Crystal record: FrAgO2 (Cmcm)

FrAgO2 was built from FrCuO2 (Cmcm; itself a constructed crystal) by replacing Cu by Ag.

Method
Our DFT code relaxed the cell in r2SCAN, with our DFT code's soft PAW datasets, plane waves to 500 eV, Gaussian smearing of 0.02 eV. That geometry also served for the hybrid HSE06 (VASP) and mTASK (VASP). A copy was also relaxed with PBEsol (VASP).

Computing times, on virtual CPUs of a shared AMD EPYC server
Method | k-points | One run
r2SCAN (our DFT code) | 5×5×5 | 52 s on 1 CPU
PBEsol (VASP) | 5×5×5 | not given
r2SCAN (our DFT code, second run) | 5×5×5 | 29 s on 1 CPU
mTASK (VASP) | 5×5×5 | not given
M06-SX (VASP) | 3×3×3 | not given
HSE06 (VASP) | 3×3×3 | not given
One run is the wall time to compute the 8-atom cell from scratch, at fixed geometry with those k-points, plus any analysis of its bands, orbitals and charges, which differs between methods.

mTASK is a more strongly nonlocal form of the meta-GGA TASK, made for the gaps of low-dimensional materials.

Structure
The crystal is orthorhombic (Cmcm). Its primitive cell in POSCAR format:
FrAgO2
1.0
2.6656 -6.3901 0
2.6656 6.3901 0
0 0 5.9729
O Ag Fr
4 2 2
Direct
0.6044 0.3956 0.0043
0.3956 0.6044 0.9957
0.3956 0.6044 0.5043
0.6044 0.3956 0.4957
0.5021 0.4979 0.75
0.4979 0.5021 0.25
0.808 0.192 0.75
0.192 0.808 0.25

Fr has 6 O at 3.01 to 3.24 Å; Ag has 4 O at 2.00 Å.

Properties
Property | Method and value
Band gap (eV) | r2SCAN gives 1.46, HSE06 gives 2.69, PBEsol gives 1.11, mTASK gives 1.96
Formation energy (eV/atom) | r2SCAN gives −0.727, PBEsol gives −0.722
Volume per atom (Å³) | r2SCAN gives 25.43, PBEsol gives 24.61
Mean static permittivity | r2SCAN gives 7.1, PBEsol gives 7.4
Bulk modulus (GPa) | PBEsol gives 29
Harmonic-mean electron mass (m_e) | PBEsol gives 1.690
Mean electronic permittivity | r2SCAN gives 3.88, PBEsol gives 4.18
Shear modulus (GPa) | PBEsol gives 10

In r2SCAN the gap is indirect; the valence edge is mainly O p; the conduction edge is mainly O p and Ag d. The machine-learned potential PET-MAD-S 1.6 has no result, as it relaxes the crystal to another structure.

Stability
At 0 K, r2SCAN finds no imaginary vibration at the zone centre.